Relaxed structures from a DFT study of W on In's site next to a vacancy of In in In2O3 (Ia-3)

They can include metastable forms and reference structures, such as a clean host or a free molecule. Learned potentials proposed many of the starting structures, and made any amorphous part.

A periodic cell (In62O96W), relaxed in HSE06:
159
Lattice="-10.1395 0 10.1395 -10.1395 0 -10.1395 0 -10.1395 -10.1395" pbc="T T T"
O -8.927 -9.035 -16.77
O -11.699 -8.947 -16.336
In -10.132 -7.612 -15.546
In -7.564 -9.803 -15.2
O -13.663 -8.951 -14.105
O -8.965 -8.589 -14.021
O -11.252 -6.695 -14.014
O -6.144 -9.001 -13.646
In -12.681 -7.611 -12.683
In -7.597 -7.601 -12.667
In -10.521 -5.028 -12.686
O -11.337 -9.064 -11.695
O -8.946 -6.196 -11.725
O -3.939 -8.509 -11.41
O -8.57 -8.948 -11.258
O -14.108 -8.59 -11.338
O -6.184 -6.627 -11.337
O -11.732 -6.336 -11.26
O -11.067 -3.686 -11.201
In -10.157 -7.595 -10.505
In -12.682 -9.802 -10.153
In -7.634 -5.413 -10.156
In -12.642 -4.686 -10.192
In -2.541 -9.832 -10.131
In -15.2 -7.573 -9.808
In -5.068 -7.597 -9.809
In -10.134 -2.56 -9.787
O -16.774 -8.931 -9.023
O -6.648 -8.949 -9.032
O -1.124 -8.581 -8.96
O -13.636 -6.251 -9.025
O -3.509 -6.249 -9.035
O -8.538 -3.883 -8.993
O -11.673 -1.198 -9.002
O -11.264 -8.584 -8.918
O -9.041 -6.647 -8.944
O -14.081 -3.472 -8.869
O -14.019 -9.027 -8.582
O -3.892 -8.995 -8.584
O -16.403 -6.174 -8.567
O -6.273 -6.186 -8.585
O -8.914 -1.121 -8.568
O -11.335 -3.964 -8.473
In -15.548 -10.104 -7.616
In -17.746 -7.594 -7.607
In -12.695 -7.576 -7.644
In -7.616 -7.605 -7.622
In -2.534 -7.601 -7.611
In -9.791 -5.07 -7.599
In -4.738 -5.071 -7.613
In -14.853 -5.04 -7.622
In -12.666 -2.533 -7.584
In -7.582 -2.537 -7.607
In -10.471 -0.005 -7.606
O -1.194 -6.198 -6.655
O -9.036 -9.012 -6.614
O -11.321 -6.268 -6.612
O -16.405 -3.952 -6.623
O -6.259 -3.956 -6.626
O -14.027 -1.1 -6.625
O -16.321 -8.566 -6.263
O -6.224 -8.573 -6.273
O -14.092 -6.629 -6.271
O -3.956 -6.608 -6.278
O -8.998 -3.494 -6.251
O -11.885 -9.076 -6.16
O -18.708 -6.26 -6.178
O -8.563 -6.258 -6.185
O -3.529 -3.811 -6.185
O -11.252 -1.556 -6.249
O -6.533 -1.188 -6.195
O -13.645 -3.875 -6.137
In -10.109 -7.574 -5.387
In -5.074 -2.562 -5.378
In -15.207 -2.528 -5.406
In -7.631 -9.806 -5.07
In -12.674 -5.417 -5.068
In -2.516 -5.4 -5.063
In -17.745 -4.71 -5.067
In -7.592 -4.721 -5.059
In -12.673 -0.336 -5.07
In -15.235 -7.552 -4.749
In -5.076 -7.598 -4.742
In -10.135 -2.531 -4.731
O -13.434 -8.922 -4.181
O -1.417 -3.949 -4.102
O -4.005 -1.196 -4.12
O -16.774 -6.251 -3.955
O -8.553 -1.198 -3.973
O -9.017 -8.561 -3.87
O -11.25 -6.64 -3.866
O -6.633 -6.255 -3.949
O -11.696 -3.889 -3.945
O -16.313 -3.484 -3.861
O -6.155 -3.486 -3.856
O -14.087 -1.564 -3.867
O -6.284 -9.039 -3.519
O -14.015 -6.223 -3.506
O -3.877 -6.2 -3.538
O -19.027 -3.955 -3.501
O -8.945 -3.958 -3.513
O -11.325 -1.12 -3.506
In -9.79 -10.107 -2.514
In -12.644 -7.567 -2.506
In -7.594 -7.596 -2.531
In -15.558 -5.062 -2.532
In -10.472 -5.057 -2.523
In -5.387 -5.079 -2.505
In -7.63 -2.553 -2.521
In -17.771 -2.538 -2.524
In -12.672 -2.532 -2.54
In -14.876 -0.001 -2.543
In -9.788 -0.001 -2.538
In -4.752 -0.046 -2.414
O -11.336 -9.04 -1.581
O -8.956 -6.192 -1.568
O -14.012 -3.965 -1.569
O -16.421 -1.114 -1.571
O -6.346 -1.13 -1.589
O -3.996 -4.116 -1.379
O -6.208 -6.658 -1.189
O -11.265 -3.505 -1.186
O -9.065 -1.565 -1.194
O -19.178 -1.525 -1.204
O -8.57 -8.929 -1.107
O -11.688 -6.254 -1.099
O -16.776 -3.868 -1.105
O -6.713 -3.876 -1.123
O -13.649 -1.207 -1.113
O -3.684 -1.085 -0.966
In -5.027 -2.582 -0.355
In -15.214 -2.534 -0.353
In -10.134 -7.605 -0.331
In -7.608 -5.411 -0.001
In -12.68 -4.72 0.001
In -7.611 -0.361 -0.005
In -17.742 -0.333 0.005
In -10.137 -2.546 0.343
O -8.592 -3.883 1.121
O -11.718 -1.204 1.132
O -9.025 -6.636 1.199
O -14.099 -3.485 1.204
O -6.204 -1.58 1.188
O -16.284 -1.546 1.208
O -11.339 -3.951 1.578
O -8.96 -1.119 1.577
In -9.796 -5.077 2.544
In -12.664 -2.553 2.527
In -7.593 -2.545 2.522
In -10.498 -0.012 2.504
In -5.42 -0.01 2.515
O -13.814 -0.944 3.574
O -9.034 -3.482 3.846
O -11.365 -1.494 3.957
O -6.66 -1.191 3.97
W -12.731 -0.286 5.097
In -10.165 -2.596 5.395
O -8.711 -1.19 6.184
O -11.486 -0.696 6.307

A periodic cell (In62O96W), relaxed in DD-r2SCAN (23.2% exact exchange):
159
Lattice="-10.079 0 10.079 -10.079 0 -10.079 0 -10.079 -10.079" pbc="T T T"
O -8.87 -8.984 -16.669
O -11.629 -8.892 -16.233
In -10.072 -7.566 -15.452
In -7.518 -9.747 -15.109
O -13.582 -8.898 -14.022
O -8.916 -8.538 -13.936
O -11.185 -6.655 -13.927
O -6.112 -8.952 -13.565
In -12.608 -7.566 -12.605
In -7.552 -7.557 -12.592
In -10.462 -5.001 -12.613
O -8.894 -6.159 -11.657
O -11.273 -9.013 -11.626
O -14.028 -8.54 -11.271
O -3.919 -8.457 -11.339
O -6.147 -6.589 -11.271
O -8.52 -8.894 -11.188
O -11.665 -6.3 -11.187
O -10.995 -3.663 -11.138
In -10.097 -7.551 -10.442
In -2.525 -9.773 -10.069
In -12.606 -9.745 -10.091
In -7.592 -5.382 -10.096
In -12.564 -4.655 -10.129
In -5.041 -7.554 -9.751
In -15.108 -7.527 -9.749
In -10.073 -2.542 -9.727
O -16.671 -8.876 -8.972
O -6.609 -8.895 -8.981
O -13.553 -6.213 -8.973
O -3.489 -6.216 -8.983
O -11.193 -8.534 -8.861
O -1.114 -8.529 -8.902
O -8.992 -6.609 -8.889
O -8.488 -3.858 -8.941
O -11.603 -1.191 -8.949
O -14.002 -3.449 -8.815
O -13.93 -8.976 -8.528
O -3.867 -8.946 -8.531
O -16.306 -6.135 -8.514
O -6.241 -6.148 -8.533
O -8.858 -1.11 -8.514
O -11.272 -3.942 -8.423
In -15.453 -10.045 -7.57
In -7.573 -7.562 -7.576
In -2.52 -7.558 -7.564
In -17.639 -7.549 -7.56
In -12.617 -7.53 -7.599
In -14.765 -5.01 -7.575
In -9.734 -5.041 -7.553
In -4.713 -5.044 -7.569
In -7.538 -2.522 -7.559
In -10.408 -0.004 -7.558
In -12.593 -2.516 -7.54
O -8.979 -8.964 -6.574
O -11.255 -6.227 -6.573
O -1.191 -6.159 -6.614
O -16.31 -3.933 -6.583
O -6.225 -3.937 -6.586
O -13.942 -1.09 -6.585
O -16.218 -8.517 -6.227
O -6.185 -8.525 -6.237
O -14.008 -6.592 -6.235
O -3.939 -6.572 -6.243
O -8.949 -3.475 -6.216
O -11.183 -1.547 -6.213
O -6.494 -1.184 -6.153
O -11.811 -9.014 -6.112
O -18.597 -6.224 -6.138
O -8.513 -6.227 -6.145
O -13.564 -3.849 -6.098
O -3.507 -3.79 -6.148
In -10.054 -7.535 -5.354
In -15.118 -2.514 -5.373
In -5.044 -2.551 -5.347
In -7.586 -9.75 -5.039
In -12.598 -5.384 -5.038
In -2.506 -5.369 -5.032
In -17.641 -4.683 -5.036
In -7.549 -4.697 -5.029
In -12.598 -0.334 -5.039
In -5.047 -7.556 -4.715
In -15.142 -7.51 -4.719
In -10.076 -2.518 -4.703
O -13.361 -8.872 -4.142
O -1.414 -3.922 -4.081
O -3.975 -1.198 -4.09
O -8.503 -1.195 -3.953
O -16.675 -6.217 -3.934
O -6.596 -6.223 -3.928
O -11.628 -3.864 -3.924
O -8.97 -8.513 -3.843
O -11.182 -6.602 -3.841
O -16.214 -3.464 -3.835
O -6.117 -3.466 -3.831
O -14.006 -1.556 -3.842
O -6.249 -8.989 -3.496
O -13.93 -6.183 -3.485
O -3.855 -6.163 -3.517
O -18.915 -3.936 -3.479
O -8.891 -3.94 -3.492
O -11.26 -1.112 -3.484
In -9.733 -10.05 -2.496
In -7.551 -7.553 -2.516
In -12.57 -7.523 -2.491
In -5.357 -5.05 -2.492
In -15.466 -5.034 -2.518
In -10.41 -5.029 -2.507
In -17.665 -2.524 -2.507
In -12.597 -2.519 -2.524
In -7.585 -2.538 -2.507
In -14.788 -0.003 -2.527
In -9.731 -0.001 -2.524
In -4.72 -0.043 -2.402
O -11.271 -8.988 -1.57
O -8.901 -6.153 -1.558
O -13.928 -3.946 -1.56
O -16.324 -1.106 -1.56
O -6.309 -1.119 -1.584
O -3.969 -4.097 -1.373
O -6.17 -6.62 -1.183
O -11.196 -3.484 -1.181
O -9.014 -1.557 -1.19
O -19.064 -1.517 -1.195
O -8.519 -8.875 -1.096
O -11.619 -6.22 -1.089
O -6.674 -3.851 -1.114
O -16.677 -3.844 -1.095
O -13.567 -1.203 -1.102
O -3.66 -1.081 -0.959
In -4.998 -2.569 -0.356
In -15.125 -2.52 -0.35
In -10.074 -7.56 -0.327
In -7.563 -5.38 0
In -12.605 -4.694 0.001
In -7.566 -0.36 -0.007
In -17.634 -0.33 0.006
In -10.076 -2.532 0.34
O -8.541 -3.86 1.113
O -11.649 -1.2 1.125
O -8.974 -6.598 1.196
O -14.019 -3.466 1.198
O -6.165 -1.572 1.18
O -16.184 -1.538 1.205
O -11.274 -3.932 1.569
O -8.904 -1.112 1.567
In -9.74 -5.046 2.531
In -12.59 -2.541 2.51
In -7.547 -2.532 2.507
In -10.433 -0.013 2.489
In -5.388 -0.012 2.498
O -13.734 -0.94 3.552
O -8.986 -3.457 3.823
O -11.297 -1.483 3.932
O -6.62 -1.189 3.947
W -12.651 -0.291 5.071
In -10.104 -2.577 5.371
O -8.651 -1.186 6.147
O -11.407 -0.701 6.277

A periodic cell (In62O96W), relaxed in r2SCAN:
159
Lattice="-10.1569 0 10.1569 -10.1569 0 -10.1569 0 -10.1569 -10.1569" pbc="T T T"
O -8.94 -9.053 -16.799
O -11.72 -8.962 -16.361
In -10.15 -7.625 -15.572
In -7.576 -9.822 -15.225
O -13.685 -8.968 -14.129
O -8.983 -8.603 -14.044
O -11.271 -6.705 -14.036
O -6.156 -9.021 -13.667
In -12.704 -7.624 -12.703
In -7.61 -7.616 -12.688
In -10.545 -5.038 -12.707
O -11.358 -9.079 -11.717
O -8.964 -6.206 -11.747
O -14.134 -8.604 -11.356
O -3.947 -8.523 -11.423
O -6.195 -6.641 -11.356
O -8.584 -8.964 -11.275
O -11.756 -6.343 -11.276
O -11.093 -3.677 -11.231
In -10.175 -7.609 -10.523
In -12.703 -9.819 -10.17
In -7.65 -5.424 -10.173
In -12.664 -4.689 -10.208
In -2.546 -9.849 -10.148
In -15.226 -7.587 -9.823
In -5.08 -7.612 -9.824
In -10.151 -2.564 -9.803
O -3.515 -6.263 -9.05
O -6.662 -8.965 -9.049
O -16.802 -8.947 -9.039
O -1.125 -8.595 -8.973
O -9.06 -6.661 -8.959
O -13.657 -6.26 -9.042
O -8.553 -3.889 -9.009
O -11.696 -1.2 -9.017
O -11.281 -8.599 -8.932
O -14.107 -3.476 -8.889
O -14.04 -9.045 -8.593
O -3.898 -9.015 -8.596
O -16.431 -6.185 -8.579
O -6.287 -6.196 -8.597
O -8.929 -1.122 -8.58
O -11.357 -3.971 -8.49
In -12.715 -7.591 -7.656
In -15.572 -10.124 -7.627
In -17.776 -7.608 -7.618
In -7.632 -7.621 -7.634
In -2.539 -7.616 -7.623
In -9.809 -5.08 -7.61
In -4.748 -5.082 -7.627
In -14.878 -5.049 -7.635
In -12.69 -2.536 -7.598
In -7.596 -2.542 -7.618
In -10.489 -0.005 -7.618
O -1.197 -6.208 -6.666
O -9.049 -9.033 -6.627
O -11.342 -6.275 -6.626
O -16.434 -3.962 -6.636
O -6.271 -3.966 -6.638
O -14.05 -1.101 -6.637
O -16.346 -8.581 -6.273
O -6.234 -8.59 -6.283
O -14.116 -6.645 -6.282
O -3.966 -6.624 -6.289
O -9.016 -3.501 -6.263
O -11.271 -1.561 -6.26
O -11.902 -9.086 -6.161
O -18.739 -6.272 -6.187
O -8.579 -6.274 -6.192
O -3.533 -3.822 -6.197
O -6.546 -1.193 -6.202
O -13.668 -3.881 -6.149
In -10.134 -7.596 -5.397
In -5.081 -2.57 -5.389
In -15.235 -2.534 -5.416
In -7.645 -9.825 -5.078
In -12.696 -5.427 -5.077
In -2.523 -5.41 -5.071
In -17.779 -4.718 -5.075
In -7.607 -4.733 -5.068
In -12.695 -0.337 -5.078
In -15.26 -7.568 -4.755
In -5.086 -7.614 -4.75
In -10.154 -2.537 -4.739
O -13.465 -8.943 -4.171
O -1.438 -3.946 -4.099
O -4.004 -1.215 -4.119
O -16.806 -6.264 -3.962
O -6.647 -6.269 -3.956
O -11.719 -3.895 -3.953
O -8.567 -1.203 -3.981
O -9.038 -8.578 -3.875
O -11.271 -6.654 -3.872
O -16.343 -3.49 -3.867
O -6.167 -3.492 -3.861
O -14.113 -1.57 -3.873
O -6.296 -9.057 -3.522
O -14.04 -6.232 -3.51
O -3.885 -6.212 -3.541
O -19.068 -3.964 -3.504
O -8.961 -3.968 -3.518
O -11.346 -1.122 -3.509
In -9.809 -10.129 -2.518
In -12.668 -7.582 -2.51
In -7.609 -7.612 -2.535
In -15.587 -5.072 -2.537
In -10.491 -5.068 -2.527
In -5.397 -5.089 -2.51
In -7.643 -2.558 -2.526
In -17.803 -2.542 -2.528
In -12.694 -2.538 -2.543
In -14.902 -0.003 -2.546
In -9.805 -0.001 -2.543
In -4.754 -0.045 -2.42
O -11.357 -9.056 -1.583
O -8.971 -6.203 -1.572
O -14.037 -3.974 -1.573
O -16.449 -1.116 -1.573
O -6.353 -1.132 -1.594
O -3.993 -4.117 -1.397
O -6.218 -6.672 -1.191
O -11.284 -3.51 -1.189
O -9.081 -1.57 -1.197
O -19.211 -1.53 -1.203
O -8.584 -8.945 -1.106
O -11.711 -6.266 -1.099
O -16.808 -3.875 -1.106
O -6.724 -3.884 -1.124
O -13.671 -1.21 -1.113
O -3.674 -1.098 -0.979
In -5.036 -2.587 -0.362
In -15.242 -2.54 -0.354
In -10.152 -7.619 -0.331
In -7.621 -5.423 -0.001
In -12.702 -4.729 0.002
In -7.624 -0.364 -0.006
In -17.772 -0.334 0.006
In -10.154 -2.552 0.344
O -8.605 -3.891 1.122
O -11.74 -1.208 1.133
O -9.042 -6.651 1.203
O -14.125 -3.49 1.206
O -16.311 -1.551 1.212
O -6.211 -1.585 1.187
O -11.359 -3.961 1.582
O -8.974 -1.122 1.581
In -9.814 -5.085 2.55
In -12.687 -2.558 2.532
In -7.606 -2.552 2.527
In -10.516 -0.015 2.511
In -5.43 -0.012 2.519
O -13.84 -0.945 3.58
O -9.054 -3.484 3.855
O -11.385 -1.499 3.964
O -6.672 -1.197 3.976
W -12.752 -0.293 5.112
In -10.188 -2.598 5.414
O -8.719 -1.195 6.194
O -11.496 -0.706 6.329
